Relaxed structures: Sc3CP

Films of Sc3CP with (110) faces were cut to different thicknesses. Each has the bulk's composition, and bare surfaces. Indices refer to the conventional cell of the ordered crystal (Cmcm). The in-plane lattice was held at the bulk's, and all atoms relaxed.

Sc3CP (Cmcm), relaxed in r2SCAN+D3(BJ):
{"group": "Cmcm", "cell": {"a": 3.506, "b": 10.98, "c": 8.496}, "sites": [["C", "4a", 0, 0, 0], ["P", "4c", 0, 0.2518, 0.25], ["Sc", "4c", 0, 0.0665, 0.75], ["Sc", "8f", 0, 0.3702, 0.5548]]}

The (110) surface of Sc3CP (Cmcm), 6.6 Å film, relaxed in r2SCAN:
20
Lattice="8.531 0 0 0 5.8097 0 0 0 18.7698" pbc="T T F"
Sc 4.638 5.106 6.616
Sc 8.159 5.106 6.616
P 2.133 3.957 6.905
Sc 6.398 1.608 7.43
C 4.305 0.961 7.837
C 8.492 0.961 7.837
Sc 2.133 0.532 7.975
P 6.398 4.093 8.337
Sc 0.491 2.968 8.899
Sc 3.774 2.968 8.899
Sc 4.757 0.251 9.871
Sc 8.04 0.251 9.871
P 2.133 4.935 10.433
Sc 6.398 2.687 10.795
C 0.039 2.258 10.933
C 4.227 2.258 10.933
Sc 2.133 1.61 11.34
P 6.398 5.071 11.865
Sc 0.372 3.922 12.153
Sc 3.894 3.922 12.153

The (110) surface of Sc3CP (Cmcm), 6.6 Å film, relaxed in PBEsol:
20
Lattice="8.4651 0 0 0 5.7333 0 0 0 18.7698" pbc="T T F"
Sc 4.598 4.993 6.671
Sc 8.099 4.993 6.671
P 2.116 3.88 6.97
Sc 6.349 1.624 7.423
C 4.285 0.972 7.83
C 8.412 0.972 7.83
Sc 2.116 0.579 7.931
P 6.349 4.045 8.408
Sc 0.466 2.961 8.936
Sc 3.766 2.961 8.936
Sc 4.699 0.215 9.834
Sc 7.999 0.215 9.834
P 2.116 4.865 10.362
Sc 6.349 2.597 10.839
C 0.053 2.204 10.94
C 4.18 2.204 10.94
Sc 2.116 1.552 11.347
P 6.349 5.03 11.8
Sc 0.366 3.916 12.099
Sc 3.867 3.916 12.099

The (110) surface of Sc3CP (Cmcm), 6.6 Å film, relaxed in r2SCAN+D3(BJ):
20
Lattice="8.4965 0 0 0 5.763 0 0 0 18.7698" pbc="T T F"
Sc 4.621 5.05 6.615
Sc 8.124 5.05 6.615
P 2.124 3.904 6.91
Sc 6.372 1.604 7.42
C 4.29 0.956 7.831
C 8.455 0.956 7.831
Sc 2.124 0.542 7.954
P 6.372 4.066 8.359
Sc 0.486 2.953 8.911
Sc 3.762 2.953 8.911
Sc 4.735 0.239 9.859
Sc 8.01 0.239 9.859
P 2.124 4.889 10.411
Sc 6.372 2.651 10.816
C 0.042 2.237 10.938
C 4.206 2.237 10.938
Sc 2.124 1.588 11.349
P 6.372 5.051 11.86
Sc 0.373 3.905 12.155
Sc 3.875 3.905 12.155

The (110) surface of Sc3CP (Cmcm), 10.0 Å film, relaxed in r2SCAN:
30
Lattice="8.531 0 0 0 5.8097 0 0 0 22.0886" pbc="T T F"
Sc 4.639 5.101 6.612
Sc 8.157 5.101 6.612
P 2.133 3.949 6.852
Sc 6.398 1.645 7.378
C 4.32 0.98 7.813
C 8.476 0.98 7.813
Sc 2.133 0.544 7.919
P 6.398 4.103 8.358
Sc 0.493 2.97 8.944
Sc 3.772 2.97 8.944
Sc 4.731 0.238 9.848
Sc 8.066 0.238 9.848
P 2.133 4.846 10.243
Sc 6.398 2.814 10.798
C 0 2.146 11.044
C 4.266 2.146 11.044
Sc 2.133 1.477 11.291
P 6.398 5.255 11.846
Sc 0.465 4.053 12.241
Sc 3.8 4.053 12.241
Sc 4.759 1.321 13.145
Sc 8.038 1.321 13.145
P 2.133 0.188 13.731
Sc 6.398 3.747 14.169
C 0.055 3.311 14.275
C 4.211 3.311 14.275
Sc 2.133 2.646 14.711
P 6.398 0.342 15.236
Sc 0.374 5 15.477
Sc 3.892 5 15.477

The (110) surface of Sc3CP (Cmcm), 10.0 Å film, relaxed in PBEsol:
30
Lattice="8.4651 0 0 0 5.7333 0 0 0 22.0886" pbc="T T F"
Sc 4.589 4.991 6.672
Sc 8.108 4.991 6.672
P 2.116 3.862 6.915
Sc 6.349 1.644 7.405
C 4.294 0.974 7.834
C 8.403 0.974 7.834
Sc 2.116 0.55 7.94
P 6.349 4.068 8.414
Sc 0.472 2.954 8.972
Sc 3.76 2.954 8.972
Sc 4.694 0.218 9.858
Sc 8.003 0.218 9.858
P 2.116 4.787 10.227
Sc 6.349 2.785 10.8
C 0 2.117 11.044
C 4.233 2.117 11.044
Sc 2.116 1.45 11.289
P 6.349 5.181 11.861
Sc 0.462 4.016 12.23
Sc 3.771 4.016 12.23
Sc 4.705 1.28 13.117
Sc 7.993 1.28 13.117
P 2.116 0.166 13.675
Sc 6.349 3.685 14.149
C 0.062 3.26 14.255
C 4.171 3.26 14.255
Sc 2.116 2.591 14.683
P 6.349 0.373 15.174
Sc 0.357 4.977 15.417
Sc 3.876 4.977 15.417

The (110) surface of Sc3CP (Cmcm), 10.0 Å film, relaxed in r2SCAN+D3(BJ):
30
Lattice="8.4965 0 0 0 5.763 0 0 0 22.0886" pbc="T T F"
Sc 4.62 5.043 6.613
Sc 8.125 5.043 6.613
P 2.124 3.893 6.861
Sc 6.372 1.635 7.379
C 4.304 0.968 7.816
C 8.44 0.968 7.816
Sc 2.124 0.542 7.918
P 6.372 4.075 8.377
Sc 0.488 2.95 8.952
Sc 3.76 2.95 8.952
Sc 4.713 0.226 9.848
Sc 8.032 0.226 9.848
P 2.124 4.802 10.24
Sc 6.372 2.79 10.801
C 0 2.128 11.044
C 4.248 2.128 11.044
Sc 2.124 1.467 11.287
P 6.372 5.218 11.849
Sc 0.465 4.03 12.24
Sc 3.783 4.03 12.24
Sc 4.737 1.306 13.136
Sc 8.008 1.306 13.136
P 2.124 0.181 13.711
Sc 6.372 3.714 14.17
C 0.056 3.289 14.273
C 4.192 3.289 14.273
Sc 2.124 2.622 14.709
P 6.372 0.364 15.227
Sc 0.372 4.976 15.476
Sc 3.876 4.976 15.476

The (110) surface of Sc3CP (Cmcm), 13.3 Å film, relaxed in r2SCAN:
40
Lattice="8.531 0 0 0 5.8097 0 0 0 25.4075" pbc="T T F"
Sc 4.631 5.1 6.59
Sc 8.166 5.1 6.59
P 2.133 3.949 6.809
Sc 6.398 1.646 7.369
C 4.32 0.975 7.796
C 8.477 0.975 7.796
Sc 2.133 0.525 7.91
P 6.398 4.109 8.338
Sc 0.493 2.976 8.93
Sc 3.773 2.976 8.93
Sc 4.734 0.245 9.835
Sc 8.062 0.245 9.835
P 2.133 4.822 10.209
Sc 6.398 2.833 10.772
C 4.27 2.154 11.029
C 8.527 2.154 11.029
Sc 2.133 1.469 11.256
P 6.398 5.266 11.842
Sc 0.465 4.047 12.265
Sc 3.8 4.047 12.265
Sc 4.731 1.317 13.142
Sc 8.066 1.317 13.142
P 2.133 0.098 13.565
Sc 6.398 3.895 14.151
C 0.004 3.21 14.378
C 4.261 3.21 14.378
Sc 2.133 2.531 14.635
P 6.398 0.541 15.198
Sc 0.469 5.119 15.572
Sc 3.797 5.119 15.572
Sc 4.758 2.388 16.477
Sc 8.038 2.388 16.477
P 2.133 1.254 17.07
Sc 6.398 4.839 17.498
C 0.054 4.389 17.611
C 4.211 4.389 17.611
Sc 2.133 3.718 18.039
P 6.398 1.414 18.598
Sc 0.365 0.264 18.818
Sc 3.9 0.264 18.818

The (110) surface of Sc3CP (Cmcm), 13.3 Å film, relaxed in PBEsol:
40
Lattice="8.4651 0 0 0 5.7333 0 0 0 25.4075" pbc="T T F"
Sc 4.582 4.988 6.671
Sc 8.115 4.988 6.671
P 2.116 3.859 6.897
Sc 6.349 1.644 7.413
C 4.293 0.97 7.834
C 8.405 0.97 7.834
Sc 2.116 0.533 7.947
P 6.349 4.071 8.415
Sc 0.47 2.958 8.98
Sc 3.762 2.958 8.98
Sc 4.695 0.225 9.86
Sc 8.003 0.225 9.86
P 2.116 4.768 10.217
Sc 6.349 2.799 10.8
C 4.236 2.125 11.05
C 8.462 2.125 11.05
Sc 2.116 1.438 11.278
P 6.349 5.207 11.861
Sc 0.454 4.01 12.26
Sc 3.779 4.01 12.26
Sc 4.686 1.284 13.148
Sc 8.011 1.284 13.148
P 2.116 0.086 13.547
Sc 6.349 3.855 14.129
C 0.003 3.168 14.357
C 4.23 3.168 14.357
Sc 2.116 2.494 14.608
P 6.349 0.525 15.191
Sc 0.462 5.068 15.547
Sc 3.77 5.068 15.547
Sc 4.703 2.335 16.427
Sc 7.995 2.335 16.427
P 2.116 1.223 16.993
Sc 6.349 4.761 17.461
C 0.06 4.323 17.574
C 4.172 4.323 17.574
Sc 2.116 3.649 17.994
P 6.349 1.435 18.511
Sc 0.35 0.306 18.736
Sc 3.883 0.306 18.736

The (110) surface of Sc3CP (Cmcm), 13.3 Å film, relaxed in r2SCAN+D3(BJ):
40
Lattice="8.4965 0 0 0 5.763 0 0 0 25.4075" pbc="T T F"
Sc 4.612 5.038 6.6
Sc 8.133 5.038 6.6
P 2.124 3.888 6.829
Sc 6.372 1.631 7.377
C 4.303 0.96 7.806
C 8.441 0.96 7.806
Sc 2.124 0.521 7.916
P 6.372 4.077 8.364
Sc 0.487 2.953 8.947
Sc 3.761 2.953 8.947
Sc 4.716 0.23 9.843
Sc 8.028 0.23 9.843
P 2.124 4.777 10.216
Sc 6.372 2.804 10.784
C 4.253 2.132 11.036
C 8.492 2.132 11.036
Sc 2.124 1.457 11.261
P 6.372 5.228 11.85
Sc 0.462 4.021 12.265
Sc 3.787 4.021 12.265
Sc 4.71 1.3 13.142
Sc 8.035 1.3 13.142
P 2.124 0.093 13.558
Sc 6.372 3.863 14.147
C 0.004 3.188 14.372
C 4.244 3.188 14.372
Sc 2.124 2.516 14.624
P 6.372 0.544 15.192
Sc 0.468 5.091 15.565
Sc 3.78 5.091 15.565
Sc 4.735 2.368 16.461
Sc 8.01 2.368 16.461
P 2.124 1.243 17.043
Sc 6.372 4.8 17.491
C 0.055 4.361 17.601
C 4.193 4.361 17.601
Sc 2.124 3.69 18.03
P 6.372 1.432 18.578
Sc 0.364 0.282 18.807
Sc 3.885 0.282 18.807
